Relaxed structures: GaAs0.3125Sb0.6875/AlAs0.75Sb0.25 on InP(001)

Each layer is strained to the substrate's lattice, and an alloy is one quasirandom cell.

A superlattice of the two layers (Al24As27Ga24Sb21), relaxed in r2SCAN:
96
Lattice="8.3226 0 0 0 8.3226 0 0 0 35.2034" pbc="T T T"
Ga 8.322 4.18 0.632
Ga 4.166 4.044 0.757
Ga 0.096 8.307 0.793
Ga 4.049 0.085 0.918
As 2.032 0.001 2.336
Sb 6.274 0.006 2.342
Sb 2.04 4.154 2.259
Sb 6.285 4.157 2.275
Ga 1.962 2.006 3.759
Ga 2.071 6.307 3.797
Ga 6.38 2.109 3.871
Ga 6.245 6.219 3.9
Sb 4.137 2.09 5.239
As 4.127 6.23 5.242
As 0.046 2.089 5.301
As 0.03 6.236 5.25
Ga 0.01 8.31 6.627
Ga 0.094 4.179 6.695
Ga 4.059 4.251 6.744
Ga 4.158 8.226 6.674
As 2.068 4.185 8.203
Sb 6.247 4.181 8.23
Sb 2.074 8.309 8.221
Sb 6.254 8.305 8.215
Ga 2.081 2.189 9.677
Ga 2.073 6.142 9.699
Ga 6.238 2.069 9.791
Ga 6.253 6.257 9.817
Sb 0.036 2.086 11.329
Sb 4.122 2.088 11.332
Sb 0.041 6.239 11.326
Sb 4.125 6.236 11.334
Ga 0.002 4.178 12.89
Ga 4.162 4.163 12.915
Ga 0.114 8.306 12.921
Ga 4.045 8.322 12.938
As 2.066 8.301 14.424
Sb 6.253 8.306 14.408
Sb 2.069 4.175 14.469
Sb 6.258 4.184 14.472
Ga 2.013 1.959 15.882
Ga 6.34 2.064 15.976
Ga 2.075 6.355 15.971
Ga 6.244 6.267 16.065
As 0.044 2.035 17.373
Sb 4.146 2.045 17.416
As 0.029 6.287 17.417
As 4.13 6.3 17.425
Al 0.106 4.143 18.697
Al 0.003 0.019 18.831
Al 4.042 4.275 18.826
Al 4.17 8.231 18.963
As 2.029 4.159 20.238
Sb 6.279 4.161 20.242
As 2.042 0.003 20.251
As 6.292 0.004 20.297
Al 2.068 2.076 21.643
Al 1.963 6.245 21.59
Al 6.387 6.332 21.737
Al 6.252 1.996 21.781
As 0.055 2.069 23.111
As 4.105 2.065 23.092
Sb 4.121 6.248 23.099
As 0.072 6.255 23.161
Al 0.121 0.016 24.527
Al 0.107 4.146 24.512
Al 4.035 0.098 24.585
Al 4.049 4.054 24.57
As 2.063 0.019 26.043
Sb 6.252 0.018 26.028
As 2.064 4.141 26.038
Sb 6.252 4.142 26.026
Al 2.065 2.069 27.44
Al 2.079 6.253 27.417
Al 6.252 2.082 27.637
Al 6.237 6.239 27.607
As 0.058 2.069 28.898
As 4.101 2.07 28.898
As 0.054 6.252 28.894
As 4.1 6.252 28.895
Al 0.111 4.147 30.238
Al 0.035 0.015 30.287
Al 4.124 0.002 30.3
Al 4.04 4.159 30.252
As 6.252 0.027 31.64
As 2.069 0.015 31.699
As 2.065 4.137 31.728
Sb 6.246 4.145 31.719
Al 2.003 6.252 33.037
Al 2.073 2.058 33.13
Al 6.339 6.384 33.116
Al 6.24 1.948 33.208
As 0.023 2.03 34.545
As 0.036 6.295 34.511
As 4.13 2.013 34.559
Sb 4.143 6.28 34.577
